Relaxed point defects in LiNaSc2Te4 (R-3m)

Each is one defect in a periodic cell, named by the atoms that it adds and removes. Nearby atoms may have rearranged, and its site needn't be the most stable one. Unless it was free, the lattice is the bulk crystal's, which may come from another functional.

Sc in place of one Te atom (Li7Na7Sc15Te27, charge +2, atomic moments summing to 0.7 μB), loosely relaxed in r2SCAN+rVV10:
56
Lattice="-10.4424 3.6173 0 -2.0885 10.852 0 -2.0885 -1.2058 -14.3413" pbc="T T T"
Li -8.363 2.378 -14.313
Li -4.159 2.508 -14.294
Li -11.916 2.888 -14.264
Li -6.393 5.3 -14.304
Li -10.508 6.034 -14.298
Sc -6.121 8.395 -14.313
Li -12.489 9.594 -14.293
Li -8.918 9.948 -14.251
Te -6.286 1.193 -12.565
Te -8.41 4.817 -12.553
Te -4.234 4.901 -12.579
Te -12.611 12.059 -12.575
Te -12.601 4.858 -12.536
Te -10.448 8.45 -12.545
Sc -4.21 -0.004 -10.874
Sc -10.494 3.615 -10.852
Sc -6.303 3.628 -10.87
Sc -8.355 7.243 -10.892
Sc -12.559 7.266 -10.854
Sc -4.209 7.255 -10.858
Sc -10.474 10.88 -10.857
Te -6.289 6.05 -9.252
Te -8.366 9.634 -9.267
Te -8.381 2.432 -9.208
Te -4.206 2.413 -9.234
Te -10.452 6.06 -9.234
Te -4.227 9.642 -9.23
Te -12.562 9.681 -9.208
Na -2.109 1.195 -7.182
Na -8.361 4.845 -7.161
Na -4.173 4.831 -7.167
Na -6.28 8.415 -7.174
Na -8.368 12.034 -7.175
Na -12.527 12.096 -7.163
Na -10.431 8.443 -7.149
Te -10.46 3.641 -5.087
Te -6.244 3.611 -5.133
Te -2.07 3.561 -5.082
Te -8.316 7.24 -5.06
Te -4.128 7.25 -5.105
Te -10.448 10.849 -5.073
Te -6.264 10.792 -5.102
Sc -4.19 2.328 -3.509
Sc -8.359 2.463 -3.509
Sc -6.166 6.037 -3.492
Sc -2.08 5.965 -3.468
Sc -10.394 6.037 -3.423
Sc -4.171 9.647 -3.397
Sc -8.369 9.659 -3.433
Te -4.142 4.687 -1.844
Te -8.235 4.876 -1.841
Te -8.413 12.093 -1.826
Te -10.428 8.446 -1.744
Te -2.051 8.422 -1.684
Te -2.042 1.155 -1.61
Te -6.178 8.43 -1.591

Sc in place of one Te atom (Li7Na7Sc15Te27, charge +4, atomic moments summing to 0.4 μB), relaxed in r2SCAN+rVV10:
56
Lattice="-10.4424 3.6173 0 -2.0885 10.852 0 -2.0885 -1.2058 -14.3413" pbc="T T T"
Li -8.314 2.404 -14.272
Li -11.777 2.684 -14.256
Li -6.234 5.348 -14.272
Li -9.102 10.002 -14.265
Li -4.163 2.486 -14.239
Li -10.534 6.009 -14.24
Li -12.477 9.565 -14.233
Te -6.214 1.14 -12.553
Te -12.584 4.736 -12.556
Te -8.353 4.823 -12.552
Te -4.16 4.847 -12.534
Te -10.383 8.376 -12.51
Te -12.507 11.975 -12.525
Sc -10.445 3.547 -10.863
Sc -6.282 3.617 -10.864
Sc -12.522 7.184 -10.87
Sc -4.177 0.111 -10.755
Sc -8.467 7.112 -10.752
Sc -4.01 7.128 -10.751
Sc -10.377 10.835 -10.82
Te -6.236 6.046 -9.27
Te -4.206 9.592 -9.265
Te -8.343 2.405 -9.207
Te -4.179 2.445 -9.174
Te -10.492 5.964 -9.167
Te -12.448 9.583 -9.161
Te -8.296 9.58 -9.249
Na -2.155 1.157 -7.15
Na -8.329 4.869 -7.186
Na -6.245 8.416 -7.162
Na -8.406 12.019 -7.179
Na -12.529 12.097 -7.187
Na -4.162 4.856 -7.147
Na -10.4 8.439 -7.099
Te -6.29 3.645 -5.158
Te -2.102 3.592 -5.085
Te -10.474 3.694 -5.111
Te -8.318 7.295 -5.071
Te -4.136 7.258 -5.088
Te -6.339 10.84 -5.108
Te -10.523 10.904 -5.049
Sc -4.203 9.693 -3.592
Sc -4.256 2.399 -3.522
Sc -8.393 2.532 -3.504
Sc -6.203 6.034 -3.504
Sc -10.386 6.111 -3.46
Sc -2.106 5.949 -3.441
Sc -8.46 9.718 -3.438
Te -4.184 4.727 -1.82
Te -8.273 4.947 -1.835
Te -8.494 12.153 -1.835
Te -2.116 1.2 -1.704
Te -10.461 8.47 -1.716
Te -6.21 8.522 -1.633
Te -2.183 8.544 -1.606
Sc -4.213 9.761 -0.138

Sc in place of one Na atom (Li7Na6Sc15Te28, charge +2), loosely relaxed in r2SCAN+rVV10:
56
Lattice="-10.4424 3.6173 0 -2.0885 10.852 0 -2.0885 -1.2058 -14.3413" pbc="T T T"
Li -4.178 2.395 -14.335
Li -10.429 6.031 -14.326
Li -6.266 6.042 -14.339
Li -8.337 9.632 -14.334
Te -6.271 1.19 -12.528
Te -12.53 4.795 -12.537
Te -8.335 4.827 -12.525
Te -4.198 4.828 -12.54
Te -6.265 8.439 -12.523
Te -10.423 8.455 -12.543
Te -12.542 12.073 -12.522
Sc -4.175 0.005 -10.866
Sc -10.415 3.646 -10.869
Sc -6.25 3.583 -10.873
Sc -12.525 7.234 -10.887
Sc -8.361 7.232 -10.87
Sc -4.167 7.227 -10.865
Sc -10.476 10.86 -10.874
Te -8.346 2.415 -9.212
Te -4.168 2.409 -9.213
Te -10.437 6.029 -9.206
Te -12.523 9.644 -9.21
Te -6.262 6.096 -9.088
Te -8.295 9.615 -9.084
Te -4.226 9.617 -9.09
Na -6.299 1.264 -7.169
Na -2.052 1.263 -7.173
Na -8.386 4.763 -7.171
Na -4.148 4.751 -7.18
Na -10.511 8.442 -7.17
Sc -6.261 8.44 -7.169
Na -12.454 12.054 -7.182
Te -8.296 7.264 -5.261
Te -4.231 7.264 -5.265
Te -6.263 10.78 -5.259
Te -10.447 3.613 -5.138
Te -6.27 3.612 -5.13
Te -2.092 3.615 -5.137
Te -10.445 10.853 -5.134
Sc -4.184 2.447 -3.472
Sc -10.466 6 -3.478
Sc -6.262 6.023 -3.482
Sc -2.049 6.018 -3.474
Sc -4.167 9.643 -3.477
Sc -8.357 9.651 -3.48
Sc -10.443 13.263 -3.457
Te -2.098 1.197 -1.825
Te -4.165 4.841 -1.822
Te -8.35 4.852 -1.813
Te -10.425 8.428 -1.824
Te -6.262 8.439 -1.826
Te -2.104 8.423 -1.807
Te -8.325 12.049 -1.811
Li -6.259 3.629 -0.009
Li -2.098 10.846 -0.014
Li -10.439 10.855 -0.001

Sc in place of one Li atom (Li15Na16Sc33Te64, charge +2), relaxed in r2SCAN+rVV10:
128
Lattice="-16.7078 0 0 -8.3539 -14.4694 0 -8.3539 4.8231 14.3413" pbc="T T T"
Li -18.793 -10.851 0.003
Li -14.626 -10.85 0.003
Li -10.487 -10.782 0
Li -16.711 -7.242 0.003
Li -12.533 -7.235 0.002
Li -4.178 -7.235 -0.001
Li -14.587 -3.684 0.002
Li -2.128 -3.677 0.004
Li -12.455 0.001 0.004
Li -8.354 0 0.001
Sc 0 0 -0.001
Te -8.354 -12.083 1.722
Te -14.641 -1.19 1.723
Te -2.068 -1.19 1.722
Te -20.893 -12.061 1.764
Te -16.709 -12.054 1.764
Te -12.525 -12.06 1.763
Te -18.799 -8.442 1.763
Te -14.624 -8.441 1.764
Te -10.439 -8.439 1.767
Te -6.272 -8.441 1.765
Te -16.71 -4.814 1.763
Te -12.532 -4.816 1.765
Te -8.355 -4.821 1.765
Te -4.181 -4.817 1.764
Te -10.447 -1.208 1.766
Te -6.261 -1.206 1.766
Sc -18.789 -13.255 3.447
Sc -14.628 -13.254 3.447
Sc -20.877 -9.643 3.447
Sc -12.545 -9.644 3.446
Sc -18.797 -6.04 3.445
Sc -14.626 -6.039 3.445
Sc -10.448 -6.028 3.439
Sc -6.265 -6.031 3.44
Sc -8.355 -2.407 3.44
Sc -22.951 -13.25 3.471
Sc -10.466 -13.248 3.47
Sc -16.711 -9.646 3.455
Sc -8.356 -9.595 3.462
Sc -16.709 -2.437 3.47
Sc -12.488 -2.437 3.464
Sc -4.223 -2.438 3.465
Te -18.803 -10.854 5.121
Te -14.621 -10.852 5.123
Te -22.987 -10.849 5.101
Te -10.434 -10.848 5.101
Te -20.887 -7.235 5.119
Te -16.712 -7.23 5.119
Te -12.535 -7.233 5.115
Te -8.358 -7.226 5.12
Te -18.806 -3.609 5.101
Te -14.616 -3.608 5.101
Te -10.438 -3.619 5.121
Te -6.275 -3.621 5.121
Te -16.71 0.001 5.092
Te -12.537 -0.01 5.102
Te -8.354 0 5.119
Te -4.173 -0.01 5.101
Na -20.894 -12.053 7.169
Na -12.535 -12.055 7.17
Na -16.716 -12.049 7.169
Na -22.982 -8.439 7.169
Na -18.786 -8.447 7.17
Na -14.632 -8.437 7.167
Na -10.456 -8.438 7.17
Na -20.884 -4.822 7.171
Na -16.713 -4.82 7.169
Na -12.541 -4.819 7.167
Na -8.36 -4.82 7.167
Na -22.963 -1.207 7.17
Na -18.79 -1.205 7.175
Na -14.634 -1.197 7.173
Na -10.447 -1.2 7.172
Na -16.713 2.41 7.173
Te -29.245 -9.635 9.24
Te -25.065 -9.645 9.224
Te -20.882 -9.635 9.238
Te -16.707 -9.647 9.25
Te -27.145 -6.024 9.218
Te -22.982 -6.025 9.218
Te -18.803 -6.038 9.239
Te -14.613 -6.037 9.24
Te -25.062 -2.418 9.218
Te -20.884 -2.413 9.227
Te -16.708 -2.416 9.224
Te -12.534 -2.41 9.222
Te -22.985 1.203 9.239
Te -18.801 1.207 9.221
Te -14.619 1.209 9.221
Te -10.434 1.204 9.24
Sc -29.193 -7.208 10.876
Sc -25.063 -7.238 10.901
Sc -20.93 -7.208 10.876
Sc -16.708 -7.208 10.871
Sc -27.154 -3.615 10.9
Sc -22.973 -3.617 10.901
Sc -18.793 -3.608 10.898
Sc -14.622 -3.608 10.897
Sc -25.062 -0.052 10.877
Sc -20.875 -0.003 10.897
Sc -16.71 -0.001 10.888
Sc -12.543 -0.003 10.895
Sc -22.95 3.602 10.871
Sc -18.791 3.609 10.896
Sc -14.629 3.61 10.895
Sc -10.468 3.604 10.87
Te -31.348 -8.456 12.618
Te -18.776 -8.456 12.618
Te -27.155 -8.439 12.576
Te -22.97 -8.438 12.575
Te -29.237 -4.83 12.577
Te -25.065 -4.825 12.576
Te -20.89 -4.829 12.577
Te -16.709 -4.833 12.579
Te -27.146 -1.204 12.575
Te -22.98 -1.208 12.577
Te -18.797 -1.207 12.58
Te -14.622 -1.206 12.579
Te -25.064 2.436 12.618
Te -20.893 2.413 12.58
Te -16.709 2.409 12.579
Te -12.525 2.415 12.579
Li -14.583 -5.971 14.339
Li -16.708 -2.406 14.339
Li -18.792 1.203 14.34
Li -14.625 1.204 14.339
Li -12.605 4.823 14.337

One Li vacancy (Li15Na16Sc32Te64, charge -1), relaxed in r2SCAN+rVV10:
127
Lattice="-16.7078 0 0 -8.3539 -14.4694 0 -8.3539 4.8231 14.3413" pbc="T T T"
Li -14.617 -10.85 0.001
Li -10.423 -10.876 0.004
Li -6.286 -10.881 0.006
Li -18.797 -10.85 0.001
Li -16.709 -7.229 0.001
Li -12.531 -7.231 0.001
Li -8.354 -7.234 0.002
Li -4.179 -7.232 0.001
Li -14.636 -3.584 0.004
Li -10.443 -3.613 0.001
Li -6.266 -3.613 0.002
Li -12.563 0.004 0.008
Li -8.353 0.002 0.003
Li -4.136 -0.003 0.012
Te -20.879 -12.051 1.769
Te -16.709 -12.053 1.771
Te -12.538 -12.051 1.769
Te -8.355 -12.054 1.773
Te -18.799 -8.435 1.771
Te -14.621 -8.435 1.77
Te -10.447 -8.436 1.768
Te -6.265 -8.436 1.769
Te -16.709 -4.824 1.769
Te -12.532 -4.818 1.768
Te -8.357 -4.818 1.766
Te -4.179 -4.819 1.769
Te -14.619 -1.2 1.774
Te -10.44 -1.2 1.77
Te -6.266 -1.199 1.77
Te -2.088 -1.2 1.774
Sc -22.992 -13.27 3.422
Sc -10.426 -13.27 3.422
Sc -8.357 -9.67 3.444
Sc -16.71 -9.642 3.447
Sc -14.621 -6.017 3.45
Sc -16.708 -2.388 3.422
Sc -12.554 -2.395 3.445
Sc -4.154 -2.394 3.445
Sc -18.801 -13.264 3.453
Sc -14.616 -13.264 3.452
Sc -20.892 -9.647 3.452
Sc -12.528 -9.646 3.45
Sc -18.799 -6.017 3.45
Sc -10.444 -6.025 3.455
Sc -6.27 -6.025 3.454
Sc -8.354 -2.411 3.457
Te -22.972 -10.856 5.121
Te -10.451 -10.854 5.12
Te -18.795 -10.848 5.122
Te -14.625 -10.847 5.119
Te -20.886 -7.233 5.119
Te -16.712 -7.234 5.118
Te -12.537 -7.232 5.119
Te -8.357 -7.238 5.119
Te -18.79 -3.616 5.122
Te -14.629 -3.615 5.121
Te -10.447 -3.614 5.121
Te -6.262 -3.614 5.12
Te -16.711 0.003 5.118
Te -12.536 0.01 5.12
Te -8.355 0.004 5.123
Te -4.177 0.01 5.121
Na -25.07 -12.054 7.163
Na -12.534 -12.056 7.171
Na -22.966 -8.446 7.175
Na -18.797 -8.439 7.182
Na -14.626 -8.436 7.178
Na -10.452 -8.437 7.168
Na -25.058 -4.825 7.175
Na -20.876 -4.826 7.177
Na -16.707 -4.822 7.176
Na -12.541 -4.817 7.176
Na -22.973 -1.203 7.174
Na -18.798 -1.203 7.165
Na -14.625 -1.202 7.164
Na -10.454 -1.199 7.172
Na -12.535 2.414 7.172
Na -8.352 2.411 7.18
Te -29.241 -9.652 9.222
Te -20.881 -9.653 9.224
Te -25.061 -9.644 9.223
Te -16.707 -9.646 9.224
Te -27.154 -6.029 9.225
Te -22.966 -6.031 9.227
Te -18.786 -6.026 9.227
Te -14.625 -6.026 9.225
Te -25.062 -2.407 9.223
Te -20.881 -2.409 9.225
Te -16.708 -2.406 9.227
Te -12.535 -2.409 9.225
Te -22.966 1.211 9.223
Te -18.794 1.207 9.226
Te -14.625 1.207 9.223
Te -10.447 1.212 9.222
Sc -16.706 -7.258 10.924
Sc -29.262 -7.248 10.901
Sc -25.061 -7.231 10.892
Sc -20.858 -7.25 10.904
Sc -27.149 -3.617 10.89
Sc -22.973 -3.617 10.889
Sc -18.796 -3.623 10.895
Sc -14.619 -3.623 10.895
Sc -25.061 0.026 10.898
Sc -20.89 0.004 10.894
Sc -16.708 0.003 10.898
Sc -12.526 0.004 10.892
Sc -22.99 3.628 10.921
Sc -18.801 3.623 10.892
Sc -14.614 3.624 10.892
Sc -10.423 3.625 10.922
Te -31.326 -8.444 12.574
Te -27.149 -8.442 12.577
Te -22.975 -8.443 12.577
Te -18.792 -8.446 12.574
Te -29.239 -4.822 12.577
Te -25.06 -4.82 12.581
Te -20.883 -4.821 12.577
Te -16.707 -4.818 12.578
Te -27.154 -1.205 12.576
Te -22.971 -1.205 12.576
Te -18.795 -1.204 12.574
Te -14.62 -1.203 12.574
Te -25.061 2.41 12.57
Te -20.878 2.409 12.575
Te -16.708 2.415 12.573
Te -12.537 2.407 12.575
Li -10.43 1.243 14.334

One Na vacancy (Li16Na15Sc32Te64, charge -1), relaxed in r2SCAN+rVV10:
127
Lattice="-16.7078 0 0 -8.3539 -14.4694 0 -8.3539 4.8231 14.3413" pbc="T T T"
Li -10.443 -10.851 -0.001
Li -6.268 -10.85 -0.001
Li -12.53 -7.234 -0.001
Li -8.354 -7.236 0.001
Li -4.178 -7.235 -0.001
Li -18.795 -3.619 0
Li -14.619 -3.618 -0.001
Li -10.443 -3.615 0.002
Li -6.263 -3.617 0.002
Te -20.888 -12.054 1.769
Te -16.711 -12.052 1.768
Te -12.533 -12.057 1.769
Te -8.357 -12.05 1.775
Te -18.798 -8.441 1.77
Te -14.623 -8.441 1.769
Te -10.448 -8.435 1.764
Te -6.262 -8.435 1.763
Te -16.708 -4.824 1.77
Te -12.531 -4.829 1.764
Te -8.355 -4.822 1.754
Te -4.177 -4.829 1.764
Te -14.616 -1.208 1.775
Te -10.44 -1.198 1.761
Te -6.27 -1.199 1.761
Te -2.093 -1.209 1.776
Sc -22.977 -13.263 3.45
Sc -18.8 -13.268 3.447
Sc -14.622 -13.269 3.448
Sc -20.896 -9.641 3.45
Sc -12.524 -9.643 3.448
Sc -18.804 -6.025 3.45
Sc -14.613 -6.025 3.45
Sc -10.444 -13.265 3.452
Sc -16.711 -9.645 3.451
Sc -8.355 -9.608 3.459
Sc -10.424 -6.017 3.467
Sc -6.286 -6.016 3.466
Sc -16.708 -2.412 3.452
Sc -12.5 -2.43 3.457
Sc -8.356 -2.429 3.46
Sc -4.211 -2.429 3.458
Te -18.801 -10.851 5.115
Te -14.621 -10.852 5.114
Te -22.977 -10.846 5.125
Te -10.443 -10.847 5.125
Te -20.886 -7.233 5.116
Te -16.709 -7.234 5.116
Te -12.532 -7.238 5.116
Te -8.354 -7.21 5.117
Te -18.806 -3.619 5.126
Te -14.612 -3.621 5.125
Te -10.423 -3.628 5.115
Te -6.29 -3.627 5.114
Te -16.709 -0.001 5.13
Te -12.529 -0.003 5.12
Te -8.359 0.004 5.112
Te -4.187 -0.003 5.123
Na -25.061 -12.054 7.174
Na -27.112 -8.392 7.171
Na -23 -8.389 7.173
Na -18.806 -8.434 7.164
Na -14.614 -8.439 7.165
Na -20.955 -4.818 7.169
Na -16.709 -4.823 7.167
Na -12.459 -4.83 7.169
Na -10.419 -1.253 7.167
Na -6.307 -1.252 7.169
Na -18.805 -1.204 7.171
Na -14.608 -1.212 7.173
Na -12.532 2.412 7.168
Na -8.355 2.408 7.163
Na -4.179 2.412 7.169
Te -29.231 -9.643 9.215
Te -25.057 -9.65 9.225
Te -20.887 -9.643 9.215
Te -16.707 -9.645 9.209
Te -27.126 -6.019 9.225
Te -22.992 -6.017 9.224
Te -18.801 -6.025 9.214
Te -14.612 -6.027 9.214
Te -25.063 -2.435 9.223
Te -20.884 -2.407 9.222
Te -16.707 -2.411 9.218
Te -12.53 -2.413 9.223
Te -22.973 1.202 9.216
Te -18.795 1.207 9.223
Te -14.614 1.205 9.221
Te -10.44 1.2 9.215
Sc -29.205 -7.217 10.881
Sc -25.059 -7.216 10.875
Sc -20.915 -7.216 10.88
Sc -16.707 -7.234 10.886
Sc -27.131 -3.63 10.875
Sc -22.991 -3.628 10.873
Sc -18.802 -3.62 10.888
Sc -14.613 -3.622 10.888
Sc -25.061 -0.038 10.881
Sc -20.89 -0.002 10.89
Sc -16.705 -0.001 10.886
Sc -12.521 -0.005 10.889
Sc -22.973 3.619 10.889
Sc -18.794 3.624 10.891
Sc -14.614 3.622 10.89
Sc -10.44 3.617 10.889
Te -31.323 -8.436 12.562
Te -27.144 -8.446 12.576
Te -22.976 -8.447 12.576
Te -18.8 -8.437 12.562
Te -29.24 -4.818 12.576
Te -25.06 -4.826 12.585
Te -20.883 -4.816 12.575
Te -16.708 -4.822 12.569
Te -27.155 -1.211 12.577
Te -22.967 -1.211 12.576
Te -18.792 -1.204 12.569
Te -14.618 -1.206 12.569
Te -25.06 2.403 12.563
Te -20.883 2.412 12.57
Te -16.704 2.408 12.57
Te -12.528 2.408 12.571
Li -29.242 -9.643 14.339
Li -25.061 -9.645 14.339
Li -27.153 -6.03 14.336
Li -22.971 -6.03 14.337
Li -25.062 -2.412 14.337
Li -12.527 4.823 14.339
Li -8.354 4.823 14.34

Li in place of one Sc atom (Li17Na16Sc31Te64, charge -2), relaxed in r2SCAN+rVV10:
128
Lattice="-16.7078 0 0 -8.3539 -14.4694 0 -8.3539 4.8231 14.3413" pbc="T T T"
Te -20.889 -12.057 1.72
Te -16.709 -12.061 1.722
Te -12.528 -12.056 1.719
Te -8.354 -12.056 1.719
Te -18.804 -8.434 1.721
Te -14.615 -8.433 1.721
Te -10.438 -8.437 1.726
Te -6.272 -8.437 1.725
Te -16.708 -4.816 1.721
Te -12.528 -4.816 1.726
Te -8.354 -4.821 1.728
Te -4.181 -4.816 1.725
Te -14.62 -1.203 1.72
Te -10.446 -1.208 1.725
Te -6.264 -1.208 1.724
Te -2.088 -1.202 1.719
Sc -22.976 -13.263 3.405
Sc -18.804 -13.271 3.401
Sc -14.614 -13.271 3.4
Sc -10.441 -13.262 3.405
Sc -20.897 -9.644 3.4
Sc -16.71 -9.644 3.395
Sc -12.521 -9.644 3.4
Sc -8.355 -9.645 3.403
Sc -18.804 -6.017 3.401
Sc -14.614 -6.017 3.402
Sc -10.443 -6.026 3.398
Sc -6.266 -6.028 3.398
Sc -16.708 -2.406 3.406
Sc -12.531 -2.409 3.403
Sc -8.355 -2.41 3.397
Sc -4.178 -2.409 3.402
Te -22.98 -10.856 5.076
Te -18.802 -10.853 5.071
Te -14.617 -10.853 5.069
Te -10.438 -10.856 5.076
Te -20.887 -7.234 5.075
Te -16.71 -7.229 5.071
Te -12.53 -7.233 5.075
Te -8.355 -7.234 5.077
Te -18.797 -3.609 5.076
Te -14.621 -3.609 5.077
Te -10.443 -3.617 5.077
Te -6.266 -3.616 5.076
Te -16.709 0.002 5.071
Te -12.539 -0.002 5.077
Te -8.355 -0.001 5.074
Te -4.171 -0.002 5.076
Na -16.706 -12.065 7.142
Na -22.97 -8.451 7.14
Na -10.443 -8.451 7.141
Na -18.8 -8.44 7.146
Na -14.613 -8.438 7.143
Na -20.874 -4.822 7.14
Na -12.536 -4.823 7.145
Na -8.348 -4.828 7.132
Na -10.446 -1.202 7.144
Na -6.257 -1.201 7.141
Na -20.891 -12.06 7.153
Na -12.528 -12.059 7.152
Na -16.708 -4.818 7.153
Na -18.763 -1.19 7.187
Na -14.648 -1.191 7.19
Na -16.706 2.371 7.188
Te -16.709 -2.461 9.148
Te -18.84 1.227 9.146
Te -14.577 1.228 9.148
Te -29.237 -9.64 9.186
Te -25.062 -9.641 9.171
Te -20.887 -9.64 9.186
Te -16.707 -9.646 9.179
Te -27.145 -6.028 9.179
Te -22.977 -6.029 9.179
Te -18.802 -6.03 9.187
Te -14.613 -6.031 9.187
Te -25.062 -2.419 9.18
Te -20.893 -2.417 9.175
Te -12.524 -2.416 9.173
Te -22.978 1.201 9.186
Te -10.438 1.201 9.186
Sc -29.241 -7.237 10.844
Sc -20.882 -7.237 10.844
Sc -16.709 -7.223 10.835
Sc -18.756 -3.556 10.841
Sc -14.662 -3.554 10.84
Sc -25.063 0.002 10.843
Sc -20.813 0.004 10.84
Li -16.709 -0.001 10.799
Sc -12.604 0.003 10.84
Sc -18.762 3.547 10.838
Sc -14.655 3.549 10.839
Sc -22.963 3.612 10.835
Sc -10.454 3.612 10.835
Sc -25.062 -7.25 10.856
Sc -27.162 -3.614 10.858
Sc -22.965 -3.616 10.857
Te -27.16 -8.441 12.515
Te -22.964 -8.442 12.515
Te -18.791 -8.445 12.528
Te -14.626 -8.445 12.528
Te -25.065 -4.828 12.528
Te -20.883 -4.834 12.516
Te -16.708 -4.833 12.534
Te -12.536 -4.834 12.516
Te -22.982 -1.201 12.515
Te -18.841 -1.231 12.549
Te -14.578 -1.229 12.548
Te -10.438 -1.2 12.516
Te -20.894 2.416 12.534
Te -12.524 2.416 12.532
Te -8.356 2.417 12.527
Te -16.708 2.46 12.55
Li -25.062 -9.693 14.19
Li -20.846 -2.387 14.193
Li -12.576 -2.39 14.192
Li -16.71 -2.343 14.158
Li -18.74 1.172 14.16
Li -14.677 1.174 14.158
Li -29.228 -9.647 14.264
Li -20.897 -9.647 14.264
Li -16.708 -9.645 14.273
Li -27.163 -6.036 14.256
Li -22.965 -6.034 14.257
Li -18.801 -6.015 14.265
Li -14.617 -6.016 14.264
Li -25.064 -2.4 14.257
Li -22.966 1.198 14.264
Li -10.452 1.197 14.265
